Relaxed surfaces of In3SnO6 (R-3)

Miller indices refer to the conventional cell with roughly a = 9.3 Å, c = 11.2 Å. A slab's termination, or an adsorbate's site, needn't be the most stable one. Unless it was free, the lattice is the bulk crystal's, which may come from another functional.

A (0001) slab with In2Sn3O4 beyond the crystal's formula (20 In, 40 O and 9 Sn atoms), relaxed in r2SCAN:
69
Lattice="9.2099 0 0 4.6049 7.976 0 0 0 29.0424" pbc="T T F"
Sn 13.681 7.92 7.588
In 10.318 2.861 7.822
O 8.419 1.758 8.385
O 1.601 0.427 8.554
Sn 4.591 2.633 9.004
In 12.45 6.355 9.846
O 9.928 3.644 9.977
O 7.411 5.573 10.023
O 10.318 6.786 10.076
In 6.88 7.642 10.315
In 8.343 2.164 10.408
O 3.956 4.157 10.399
O 3.659 1.388 10.486
O 6.157 2.487 10.455
Sn 9.209 5.337 10.966
In 5.987 4.516 11.305
O 7.636 0.346 11.442
In 5.481 0.519 11.361
In 2.339 3.014 11.368
O 1.004 1.322 11.477
O 5.304 6.54 11.457
O 8.053 3.843 12
O 10.858 4.929 12.149
O 8.519 7.026 12.077
Sn 0.008 0.008 12.665
O 5.378 1.001 13.5
O 2.811 2.796 13.512
O 5.639 4.149 13.465
O 8.611 1.488 14.044
In 7.8 3.519 14.045
O 12.834 6.706 14.016
In 11.461 4.989 14.099
In 8.355 7.446 14.098
O 6.179 7.779 14.087
Sn 4.605 2.659 14.521
In 6.959 0.328 14.943
In 5.46 5.847 14.945
In 1.409 1.799 14.997
O 9.809 3.83 14.999
O 7.635 5.515 14.955
O 10.191 6.588 15.027
O 6.399 2.522 15.53
O 3.832 4.316 15.542
O 3.571 1.168 15.578
Sn 9.202 5.309 16.377
O 7.562 0.389 16.893
O 1.156 1.475 17.043
O 5.296 6.267 16.966
O 8.206 3.996 17.566
O 10.784 4.972 17.601
O 8.511 6.754 17.586
In 3.223 0.801 17.738
In 6.871 2.304 17.675
In 3.729 4.798 17.682
Sn 4.606 7.957 18.077
O 5.253 1.16 18.643
O 3.053 2.83 18.587
In 10.076 3.154 18.634
O 5.55 3.929 18.557
In 6.935 5.651 18.727
O 12.706 6.507 18.966
O 6.404 7.721 19.02
O 8.491 1.673 19.065
In 10.575 6.938 19.197
Sn 4.619 2.684 20.038
O 7.609 4.89 20.488
O 10 3.56 20.658
In 8.101 2.456 21.22
Sn 9.344 5.373 21.454

A (0001) slab with In2Sn3O2 beyond the crystal's formula (20 In, 38 O and 9 Sn atoms), relaxed in r2SCAN:
67
Lattice="9.2099 0 0 4.6049 7.976 0 0 0 29.0424" pbc="T T F"
In 9.688 3.449 7.691
Sn 4.643 7.876 7.752
O 8.544 1.722 8.477
Sn 4.58 2.657 9.019
O 9.881 3.702 9.935
In 12.462 6.416 9.894
In 6.672 7.601 9.887
O 7.412 5.544 10.035
O 10.335 6.777 10.052
O 3.605 1.371 10.408
O 3.926 4.18 10.359
In 8.32 2.196 10.495
O 6.128 2.499 10.453
Sn 9.209 5.361 10.996
In 2.323 2.995 11.341
In 5.974 4.538 11.324
O 7.6 0.331 11.44
In 5.426 0.504 11.355
O 5.208 6.521 11.418
O 0.918 1.395 11.481
O 8.041 3.849 12.027
O 10.879 4.897 12.131
O 8.642 6.979 12.15
Sn 0.01 0.009 12.647
O 5.389 1.024 13.503
O 2.818 2.777 13.496
O 5.635 4.161 13.466
O 8.607 1.482 14.048
O 12.822 6.711 14
In 7.797 3.519 14.076
In 11.458 4.989 14.091
In 8.368 7.44 14.122
O 6.188 7.775 14.051
Sn 4.605 2.659 14.521
In 5.446 5.854 14.92
In 6.961 0.328 14.951
In 1.413 1.799 14.967
O 9.813 3.835 14.995
O 7.627 5.518 14.992
O 10.202 6.582 15.042
O 6.392 2.54 15.547
O 3.821 4.294 15.539
O 3.575 1.156 15.576
Sn 9.2 5.309 16.395
O 7.541 0.42 16.911
O 5.173 6.314 16.892
O 1.169 1.468 17.015
O 8.292 3.923 17.561
O 10.82 4.986 17.602
O 8.607 6.773 17.624
In 3.236 0.78 17.718
In 6.887 2.323 17.702
In 3.783 4.813 17.687
Sn 4.606 7.932 18.046
In 10.1 3.121 18.548
O 3.082 2.818 18.589
O 5.605 3.946 18.634
O 5.283 1.138 18.683
O 12.69 6.517 18.99
O 6.402 7.75 19.007
O 8.539 1.616 19.107
In 10.563 6.877 19.148
In 7.143 5.693 19.155
Sn 4.63 2.66 20.024
O 9.876 3.595 20.565
Sn 9.172 5.418 21.29
In 8.731 1.868 21.352

A (0001) slab with In2Sn3O6 beyond the crystal's formula (20 In, 42 O and 9 Sn atoms), relaxed in r2SCAN:
71
Lattice="9.2099 0 0 4.6049 7.976 0 0 0 29.0424" pbc="T T F"
Sn 9.111 0.163 7.356
In 10.262 3.082 7.788
O 1.732 0.859 8.17
O 8.385 1.888 8.31
Sn 4.562 2.537 8.954
O 4.544 6.993 9.07
In 6.495 7.658 9.865
O 9.9 3.631 10.019
O 10.384 6.74 10.019
O 7.348 5.714 10.103
In 8.297 2.104 10.343
O 3.935 4.088 10.331
O 3.606 1.289 10.429
In 12.398 6.18 10.395
O 6.124 2.455 10.461
Sn 9.202 5.353 10.957
O 0.955 1.204 11.344
In 2.336 2.906 11.323
In 5.986 4.483 11.292
In 5.422 0.485 11.363
O 7.588 0.305 11.483
O 5.039 6.344 11.647
O 8.065 3.849 11.98
O 11.058 4.981 12.017
O 8.778 6.91 12.217
Sn 9.21 0.014 12.693
O 5.382 1.025 13.535
O 2.789 2.779 13.468
O 5.666 4.111 13.463
In 7.786 3.517 14.032
In 11.472 4.994 14.045
O 8.617 1.491 14.068
O 12.807 6.747 14.059
In 8.375 7.446 14.145
O 6.205 7.788 14.052
Sn 4.605 2.659 14.521
In 5.44 5.847 14.897
In 6.947 0.324 14.998
In 1.424 1.801 15.01
O 9.802 3.826 14.975
O 7.61 5.506 14.99
O 10.218 6.546 14.983
O 3.828 4.293 15.508
O 3.543 1.206 15.58
O 6.421 2.538 15.574
Sn 9.21 5.304 16.349
O 5.037 6.383 16.825
O 7.362 0.336 17.026
O 1.145 1.469 17.063
O 8.776 6.949 17.396
O 10.831 5.012 17.56
In 6.874 2.411 17.72
O 8.255 4.114 17.699
In 3.788 4.833 17.68
In 3.224 0.834 17.75
Sn 4.613 7.941 18.085
O 3.086 2.863 18.581
O 5.604 4.029 18.613
In 10.627 7.114 18.648
O 5.275 1.23 18.711
In 10.122 3.213 18.7
O 6.467 7.579 18.94
O 8.52 1.687 19.023
O 12.641 6.553 19.024
In 7.32 5.636 19.178
O 9.271 6.3 19.972
Sn 4.648 2.78 20.088
O 10.034 3.43 20.733
O 7.478 4.458 20.873
In 8.158 2.235 21.255
Sn 9.309 5.154 21.687

A (0001) slab with InSn2 beyond the crystal's formula (22 In, 42 O and 9 Sn atoms), relaxed in r2SCAN:
73
Lattice="9.2099 0 0 4.6049 7.976 0 0 0 29.0424" pbc="T T F"
Sn 0.039 0.065 7.263
In 7.958 3.699 7.91
In 11.23 5.218 7.883
O 12.943 6.695 8.605
O 8.457 1.454 8.667
O 6.133 7.928 8.711
Sn 4.581 2.662 9.094
O 9.91 3.813 9.448
O 10.266 6.593 9.461
O 7.446 5.161 9.627
In 7.058 0.136 9.694
In 1.169 1.795 9.714
In 5.599 6.097 9.669
O 4.393 4.407 10.192
O 3.194 1.781 10.319
O 6.108 1.938 10.286
Sn 9.191 5.334 10.622
O 7.46 0.127 11.797
O 0.972 1.461 11.815
O 5.373 6.396 11.791
O 10.803 5.116 12.114
O 8.581 6.808 12.086
In 3.204 0.897 12.196
In 6.847 2.333 12.196
O 8.257 4.027 12.165
In 3.771 4.747 12.151
Sn 4.606 7.969 12.904
In 10.051 3.252 13.124
In 6.997 5.626 13.107
In 10.59 7.071 13.114
O 5.187 1.158 13.2
O 3.018 2.905 13.204
O 5.599 3.909 13.176
O 8.418 1.683 13.834
O 12.738 6.445 13.829
O 6.476 7.807 13.829
Sn 4.605 2.659 14.521
O 10.002 3.635 15.208
O 7.338 5.487 15.214
O 10.286 6.849 15.214
O 6.192 2.412 15.838
O 4.023 4.159 15.842
O 3.611 1.408 15.867
In 8.368 2.065 15.919
In 12.435 6.223 15.928
In 6.818 7.668 15.936
Sn 9.209 5.324 16.138
In 2.363 2.984 16.846
In 6.006 4.42 16.847
O 7.616 0.201 16.929
In 5.439 0.57 16.892
O 0.953 1.29 16.877
O 5.233 6.485 16.957
O 8.238 3.856 17.228
O 10.96 5.19 17.245
O 8.442 6.897 17.251
Sn 4.624 7.959 18.42
O 6.016 3.536 18.723
O 3.102 3.38 18.757
O 4.817 0.911 18.85
In 8.041 3.522 19.328
In 11.362 5.181 19.348
O 1.763 0.156 19.416
In 8.216 7.196 19.374
O 8.509 1.504 19.595
O 12.758 6.701 19.581
Sn 4.629 2.655 19.949
O 7.682 5.365 20.331
O 9.963 3.863 20.375
O 10.081 6.598 20.437
In 1.252 1.619 21.133
In 7.19 0.1 21.159
Sn 9.171 5.253 21.779

A (0001) slab with Sn3O4 beyond the crystal's formula (18 In, 40 O and 9 Sn atoms), relaxed in r2SCAN:
67
Lattice="9.2099 0 0 4.6049 7.976 0 0 0 29.0424" pbc="T T F"
Sn 4.686 7.502 7.422
O 3.767 6.112 8.41
Sn 4.615 2.708 8.933
O 0.579 0.573 9.103
O 9.903 3.604 10.013
O 7.34 5.67 9.96
O 10.334 6.8 10.01
O 6.317 2.409 10.237
O 3.609 1.373 10.298
In 8.578 1.987 10.319
In 12.377 6.175 10.359
In 6.744 7.688 10.403
O 4.059 4.067 10.468
Sn 9.18 5.35 10.874
In 5.466 0.547 11.278
In 2.357 2.999 11.339
In 6.063 4.464 11.303
O 7.663 0.271 11.415
O 5.147 6.464 11.477
O 1.083 1.283 11.656
O 8.075 3.924 12.001
O 11.059 5.092 11.973
O 8.474 7.062 11.984
Sn 13.794 7.953 12.767
O 5.348 1.024 13.43
O 2.823 2.863 13.474
O 5.667 4.128 13.476
In 7.792 3.518 14.044
In 11.501 4.987 14.032
In 8.343 7.47 14.025
O 8.571 1.473 14.099
O 12.838 6.694 14.111
O 6.172 7.751 14.112
Sn 4.605 2.659 14.521
O 9.849 3.844 14.944
O 7.643 5.542 14.931
O 10.187 6.599 14.931
In 6.919 0.33 15.01
In 1.417 1.8 14.998
In 5.472 5.823 15.017
O 3.543 1.189 15.566
O 6.387 2.454 15.568
O 3.862 4.294 15.613
Sn 9.231 5.341 16.276
O 1.135 1.394 17.041
O 7.361 0.225 17.069
O 5.341 6.232 17.059
O 8.127 4.035 17.387
O 10.757 5.047 17.627
O 8.668 6.829 17.566
In 3.147 0.854 17.74
In 6.853 2.319 17.704
In 3.744 4.77 17.765
Sn 4.635 7.943 18.168
O 5.151 1.25 18.574
In 7.071 5.605 18.639
In 9.842 3.33 18.723
O 5.601 3.944 18.745
In 10.648 7.118 18.683
O 2.893 2.908 18.805
O 8.517 1.714 19.029
O 12.69 6.493 19.032
O 6.475 7.624 19.082
O 8.631 4.744 19.939
Sn 4.595 2.609 20.109
O 10.048 7.182 20.632
Sn 9.129 5.792 21.62

A (0001) slab (12 In, 24 O and 4 Sn atoms), relaxed in RPBE with the first 14 atoms held:
40
Lattice="9.4059 0 0 4.7029 8.1457 0 0 0 21.0914" pbc="T T F"
Sn 4.703 2.715 9.057
In 7.112 0.325 9.574
In 1.429 1.824 9.574
O 10.04 3.918 9.557
O 7.779 5.637 9.557
In 5.569 5.996 9.574
O 10.398 6.736 9.557
O 3.57 1.251 10.147
O 6.538 2.466 10.147
O 4.001 4.429 10.147
Sn 9.406 5.43 10.945
O 7.571 0.249 11.743
O 1.133 1.465 11.743
O 5.405 6.432 11.743
Sn 0 0 7.083
O 5.419 0.955 8.095
O 2.82 2.976 8.095
O 5.87 4.215 8.095
O 8.784 1.527 8.508
O 13.097 6.843 8.508
O 6.336 7.921 8.508
In 7.827 3.562 8.732
In 11.814 4.997 8.732
In 8.577 7.732 8.732
O 8.434 4.122 12.272
O 11.025 5.243 12.272
O 8.759 6.927 12.272
In 3.323 0.97 12.594
In 6.904 2.393 12.594
In 3.882 4.783 12.594
Sn 0 0 12.91
In 10.231 3.156 13.112
In 7.023 5.853 13.112
In 10.963 7.283 13.112
O 5.367 1.032 13.329
O 2.913 2.982 13.329
O 5.829 4.132 13.329
O 8.72 1.774 13.821
O 12.916 6.664 13.821
O 6.582 7.853 13.821

A (0001) slab with H added as an adsorbate (1 H, 12 In, 24 O and 4 Sn atoms), relaxed in RPBE with the first 20 atoms held:
41
Lattice="9.4059 0 0 4.7029 8.1457 0 0 0 21.0914" pbc="T T F"
O 8.72 1.774 6.02
O 12.916 6.664 6.02
O 6.582 7.853 6.02
O 5.367 1.032 6.512
O 2.913 2.982 6.512
O 5.829 4.132 6.512
In 10.231 3.156 6.729
In 7.023 5.853 6.729
In 10.963 7.283 6.729
Sn 0 0 6.931
In 3.323 0.97 7.247
In 6.904 2.393 7.247
In 3.882 4.783 7.247
O 8.434 4.122 7.569
O 11.025 5.243 7.569
O 8.759 6.927 7.569
O 7.571 0.249 8.099
O 1.133 1.465 8.099
O 5.405 6.432 8.099
Sn 9.406 5.43 8.897
O 3.608 1.379 9.413
O 6.503 2.366 9.461
O 4.007 4.47 9.473
In 7.081 0.235 10.188
In 1.592 1.734 10.198
O 9.946 3.784 10.202
O 7.776 5.567 10.216
In 5.596 5.983 10.218
O 10.54 6.572 10.281
Sn 4.671 2.72 10.527
In 7.817 3.456 10.859
In 11.833 4.965 10.943
O 8.551 1.451 11.341
O 13.127 6.728 11.329
O 6.238 7.941 11.273
O 2.874 2.996 11.617
O 5.873 4.088 11.577
O 5.418 0.996 11.699
In 8.507 7.047 12.134
H 5.769 1.311 12.551
Sn 14.058 8.121 12.69

A (0001) slab with H added as an adsorbate (1 H, 12 In, 24 O and 4 Sn atoms), relaxed in RPBE with the first 20 atoms held:
41
Lattice="9.4059 0 0 4.7029 8.1457 0 0 0 21.0914" pbc="T T F"
Sn 0 0 5.833
O 5.419 0.955 6.845
O 2.82 2.976 6.845
O 5.87 4.215 6.845
O 8.784 1.527 7.258
O 13.097 6.843 7.258
O 6.336 7.921 7.258
In 7.827 3.562 7.482
In 11.814 4.997 7.482
In 8.577 7.732 7.482
Sn 4.703 2.715 7.807
In 7.112 0.325 8.324
In 1.429 1.824 8.324
O 10.04 3.918 8.307
O 7.779 5.637 8.307
In 5.569 5.996 8.324
O 10.398 6.736 8.307
O 3.57 1.251 8.897
O 6.538 2.466 8.897
O 4.001 4.429 8.897
Sn 9.427 5.376 9.73
O 7.662 0.329 10.326
O 1.222 1.322 10.347
O 5.335 6.499 10.35
O 11.128 5.421 10.87
O 8.748 6.955 10.931
O 8.318 4.23 11.046
In 3.256 0.925 11.175
In 3.828 4.921 11.209
In 6.888 2.485 11.25
Sn 9.423 0.125 11.561
In 6.963 5.885 11.748
In 11.012 7.39 11.724
O 5.335 1.087 11.91
O 5.716 4.194 12.02
O 3.07 2.977 12.099
O 8.541 1.738 12.514
O 12.937 6.773 12.477
O 6.562 7.856 12.51
H 3.74 2.896 12.807
In 9.76 3.516 13.106

A (0001) slab (12 In, 24 O and 4 Sn atoms), relaxed in RPBE with the first 20 atoms held:
40
Lattice="9.4059 0 0 4.7029 8.1457 0 0 0 21.0914" pbc="T T F"
O 8.72 1.774 6.02
O 12.916 6.664 6.02
O 6.582 7.853 6.02
O 5.367 1.032 6.512
O 2.913 2.982 6.512
O 5.829 4.132 6.512
In 10.231 3.156 6.729
In 7.023 5.853 6.729
In 10.963 7.283 6.729
Sn 0 0 6.931
In 3.323 0.97 7.247
In 6.904 2.393 7.247
In 3.882 4.783 7.247
O 8.434 4.122 7.569
O 11.025 5.243 7.569
O 8.759 6.927 7.569
O 7.571 0.249 8.099
O 1.133 1.465 8.099
O 5.405 6.432 8.099
Sn 9.406 5.43 8.897
O 3.569 1.43 9.352
O 6.537 2.438 9.398
O 4.058 4.446 9.449
In 7.049 0.284 10.202
In 1.576 1.736 10.206
O 9.972 3.794 10.162
O 7.785 5.544 10.158
In 5.636 5.973 10.242
O 10.588 6.533 10.22
Sn 4.718 2.645 10.565
In 7.826 3.471 10.843
In 11.888 4.951 10.869
O 8.658 1.491 11.239
O 13.146 6.727 11.301
O 6.258 7.949 11.254
O 5.476 0.96 11.527
O 2.887 3.003 11.598
O 5.891 4.105 11.555
In 8.83 7.381 12.116
Sn 14.07 8.143 12.648

A (0001) slab (12 In, 24 O and 4 Sn atoms), relaxed in RPBE with the first 20 atoms held:
40
Lattice="9.4059 0 0 4.7029 8.1457 0 0 0 21.0914" pbc="T T F"
Sn 0 0 5.833
O 5.419 0.955 6.845
O 2.82 2.976 6.845
O 5.87 4.215 6.845
O 8.784 1.527 7.258
O 13.097 6.843 7.258
O 6.336 7.921 7.258
In 7.827 3.562 7.482
In 11.814 4.997 7.482
In 8.577 7.732 7.482
Sn 4.703 2.715 7.807
In 7.112 0.325 8.324
In 1.429 1.824 8.324
O 10.04 3.918 8.307
O 7.779 5.637 8.307
In 5.569 5.996 8.324
O 10.398 6.736 8.307
O 3.57 1.251 8.897
O 6.538 2.466 8.897
O 4.001 4.429 8.897
Sn 9.406 5.431 9.652
O 7.631 0.266 10.372
O 1.113 1.406 10.372
O 5.359 6.478 10.372
O 8.437 4.121 10.981
O 11.026 5.25 10.979
O 8.753 6.928 10.977
In 3.338 0.957 11.265
In 6.908 2.419 11.267
In 3.858 4.78 11.268
Sn 9.404 0.002 11.575
In 10.228 3.126 11.78
In 6.997 5.874 11.779
In 10.988 7.3 11.778
O 5.394 1.041 11.987
O 2.901 2.957 11.989
O 5.809 4.158 11.99
O 8.719 1.763 12.495
O 12.923 6.674 12.495
O 6.57 7.862 12.494

A (0001) slab with OH added as an adsorbate (1 H, 12 In, 25 O and 4 Sn atoms), relaxed in RPBE with the first 20 atoms held:
42
Lattice="9.4059 0 0 4.7029 8.1457 0 0 0 21.0914" pbc="T T F"
O 8.72 1.774 6.02
O 12.916 6.664 6.02
O 6.582 7.853 6.02
O 5.367 1.032 6.512
O 2.913 2.982 6.512
O 5.829 4.132 6.512
In 10.231 3.156 6.729
In 7.023 5.853 6.729
In 10.963 7.283 6.729
Sn 0 0 6.931
In 3.323 0.97 7.247
In 6.904 2.393 7.247
In 3.882 4.783 7.247
O 8.434 4.122 7.569
O 11.025 5.243 7.569
O 8.759 6.927 7.569
O 7.571 0.249 8.099
O 1.133 1.465 8.099
O 5.405 6.432 8.099
Sn 9.406 5.43 8.897
O 3.562 1.262 9.487
O 6.539 2.453 9.511
O 3.998 4.433 9.48
O 7.742 5.758 10.088
In 7.088 0.411 10.229
In 1.516 1.799 10.225
O 9.946 3.876 10.218
In 5.542 5.953 10.206
O 10.513 6.641 10.222
Sn 4.717 2.662 10.606
In 11.827 5.008 10.95
In 7.936 3.761 11.242
O 13.139 6.819 11.273
In 8.607 7.474 11.294
O 6.379 7.958 11.34
O 8.734 1.569 11.354
O 5.352 0.896 11.626
O 2.863 3.023 11.606
O 5.863 4.178 11.597
O 8.791 5.577 12.574
Sn 9.402 0.01 12.701
H 8.536 5.622 13.511

A (0001) slab with OH added as an adsorbate (1 H, 12 In, 25 O and 4 Sn atoms), relaxed in RPBE with the first 20 atoms held:
42
Lattice="9.4059 0 0 4.7029 8.1457 0 0 0 21.0914" pbc="T T F"
Sn 0 0 5.833
O 5.419 0.955 6.845
O 2.82 2.976 6.845
O 5.87 4.215 6.845
O 8.784 1.527 7.258
O 13.097 6.843 7.258
O 6.336 7.921 7.258
In 7.827 3.562 7.482
In 11.814 4.997 7.482
In 8.577 7.732 7.482
Sn 4.703 2.715 7.807
In 7.112 0.325 8.324
In 1.429 1.824 8.324
O 10.04 3.918 8.307
O 7.779 5.637 8.307
In 5.569 5.996 8.324
O 10.398 6.736 8.307
O 3.57 1.251 8.897
O 6.538 2.466 8.897
O 4.001 4.429 8.897
Sn 9.399 5.424 9.651
O 7.619 0.276 10.362
O 1.167 1.36 10.37
O 5.325 6.437 10.375
O 8.427 4.014 10.77
O 11.046 5.289 10.904
O 8.75 6.929 10.919
In 3.255 0.99 11.296
In 6.92 2.396 11.262
In 3.905 4.814 11.308
Sn 4.745 8.128 11.543
In 10.951 7.291 11.765
O 5.348 1.042 11.952
O 2.825 3.027 12.026
In 10.118 3.343 12.033
O 5.865 4.151 12.022
In 7.239 5.768 12.051
O 8.728 1.743 12.475
O 12.901 6.704 12.495
O 6.595 7.8 12.516
O 9.045 5.005 13.271
H 8.9 4.822 14.215

A (0001) slab (12 In, 24 O and 4 Sn atoms), relaxed in RPBE with the first 20 atoms held:
40
Lattice="9.4059 0 0 4.7029 8.1457 0 0 0 21.0914" pbc="T T F"
O 8.72 1.774 6.02
O 12.916 6.664 6.02
O 6.582 7.853 6.02
O 5.367 1.032 6.512
O 2.913 2.982 6.512
O 5.829 4.132 6.512
In 10.231 3.156 6.729
In 7.023 5.853 6.729
In 10.963 7.283 6.729
Sn 0 0 6.931
In 3.323 0.97 7.247
In 6.904 2.393 7.247
In 3.882 4.783 7.247
O 8.434 4.122 7.569
O 11.025 5.243 7.569
O 8.759 6.927 7.569
O 7.571 0.249 8.099
O 1.133 1.465 8.099
O 5.405 6.432 8.099
Sn 9.406 5.43 8.897
O 3.572 1.248 9.479
O 6.538 2.468 9.484
O 3.992 4.43 9.49
In 7.094 0.343 10.217
In 1.451 1.831 10.215
O 9.91 3.872 10.248
O 7.795 5.763 10.242
In 5.555 5.973 10.217
O 10.493 6.657 10.243
Sn 4.699 2.716 10.619
In 7.819 3.541 10.984
In 11.828 5.006 11.013
In 8.56 7.747 10.98
O 8.709 1.502 11.295
O 13.159 6.807 11.293
O 6.349 7.998 11.291
O 5.399 0.972 11.594
O 2.84 2.971 11.597
O 5.864 4.19 11.599
Sn 0.003 0.006 12.708

A (0001) slab with C added as an adsorbate (1 C, 12 In, 24 O and 4 Sn atoms), relaxed in RPBE with the first 20 atoms held:
41
Lattice="9.4059 0 0 4.7029 8.1457 0 0 0 21.0914" pbc="T T F"
Sn 0 0 5.833
O 5.419 0.955 6.845
O 2.82 2.976 6.845
O 5.87 4.215 6.845
O 8.784 1.527 7.258
O 13.097 6.843 7.258
O 6.336 7.921 7.258
In 7.827 3.562 7.482
In 11.814 4.997 7.482
In 8.577 7.732 7.482
Sn 4.703 2.715 7.807
In 7.112 0.325 8.324
In 1.429 1.824 8.324
O 10.04 3.918 8.307
O 7.779 5.637 8.307
In 5.569 5.996 8.324
O 10.398 6.736 8.307
O 3.57 1.251 8.897
O 6.538 2.466 8.897
O 4.001 4.429 8.897
Sn 9.458 5.392 9.748
O 7.579 0.287 10.343
O 1.198 1.316 10.318
O 5.304 6.502 10.381
O 11.144 5.461 10.902
O 8.733 6.884 11.08
In 3.198 1.13 11.233
In 6.888 2.371 11.209
In 3.837 4.936 11.192
Sn 9.372 0.255 11.618
In 6.917 6.096 11.83
In 11.019 7.355 11.848
O 6.057 4.217 12.002
O 5.325 1.063 12.082
O 3.404 3.075 12.072
O 8.494 1.883 12.42
O 12.989 6.808 12.531
O 6.522 8.027 12.564
In 4.723 2.816 13.886
O 9.357 4.796 14.602
C 9.942 3.961 15.113

A (0001) slab with C added as an adsorbate (1 C, 12 In, 24 O and 4 Sn atoms), relaxed in RPBE with the first 20 atoms held:
41
Lattice="9.4059 0 0 4.7029 8.1457 0 0 0 21.0914" pbc="T T F"
O 8.72 1.774 6.02
O 12.916 6.664 6.02
O 6.582 7.853 6.02
O 5.367 1.032 6.512
O 2.913 2.982 6.512
O 5.829 4.132 6.512
In 10.231 3.156 6.729
In 7.023 5.853 6.729
In 10.963 7.283 6.729
Sn 0 0 6.931
In 3.323 0.97 7.247
In 6.904 2.393 7.247
In 3.882 4.783 7.247
O 8.434 4.122 7.569
O 11.025 5.243 7.569
O 8.759 6.927 7.569
O 7.571 0.249 8.099
O 1.133 1.465 8.099
O 5.405 6.432 8.099
Sn 9.406 5.43 8.897
O 3.664 1.529 9.335
O 6.59 2.443 9.376
O 4.017 4.512 9.487
In 1.705 1.681 10.175
In 5.506 6.117 10.232
In 6.949 0.276 10.263
O 10.208 3.66 10.321
O 10.639 6.519 10.255
Sn 4.838 2.804 10.475
In 8.028 3.461 10.712
In 11.885 4.949 11.013
O 8.567 1.436 11.245
O 6.231 7.953 11.2
O 6.18 4.38 11.308
O 13.149 6.697 11.459
O 5.557 1.276 11.668
O 3.206 3.047 11.802
Sn 9.383 0.059 12.662
In 4.108 1.308 13.351
O 8.321 4.635 14.702
C 7.349 4.825 15.267

A (0001) slab with C added as an adsorbate (1 C, 12 In, 24 O and 4 Sn atoms), relaxed in RPBE with the first 20 atoms held:
41
Lattice="9.4059 0 0 4.7029 8.1457 0 0 0 21.0914" pbc="T T F"
Sn 0 0 5.833
O 5.419 0.955 6.845
O 2.82 2.976 6.845
O 5.87 4.215 6.845
O 8.784 1.527 7.258
O 13.097 6.843 7.258
O 6.336 7.921 7.258
In 7.827 3.562 7.482
In 11.814 4.997 7.482
In 8.577 7.732 7.482
Sn 4.703 2.715 7.807
In 7.112 0.325 8.324
In 1.429 1.824 8.324
O 10.04 3.918 8.307
O 7.779 5.637 8.307
In 5.569 5.996 8.324
O 10.398 6.736 8.307
O 3.57 1.251 8.897
O 6.538 2.466 8.897
O 4.001 4.429 8.897
Sn 9.406 5.43 9.867
O 7.713 0.344 10.317
O 1.145 1.294 10.317
O 5.251 6.507 10.317
In 3.057 0.653 11.031
In 7.312 2.321 11.031
O 8.58 3.975 11.01
In 3.74 5.172 11.031
O 11.079 5.443 11.01
O 8.559 6.873 11.01
Sn 0 0 11.618
O 4.973 1.447 11.862
C 4.703 2.715 11.904
O 3.47 3.115 11.862
O 5.666 3.583 11.862
O 8.528 1.587 12.637
O 13.173 6.592 12.637
O 6.516 8.112 12.637
In 9.74 3.413 13.043
In 7.492 6.15 13.043
In 10.986 6.728 13.043
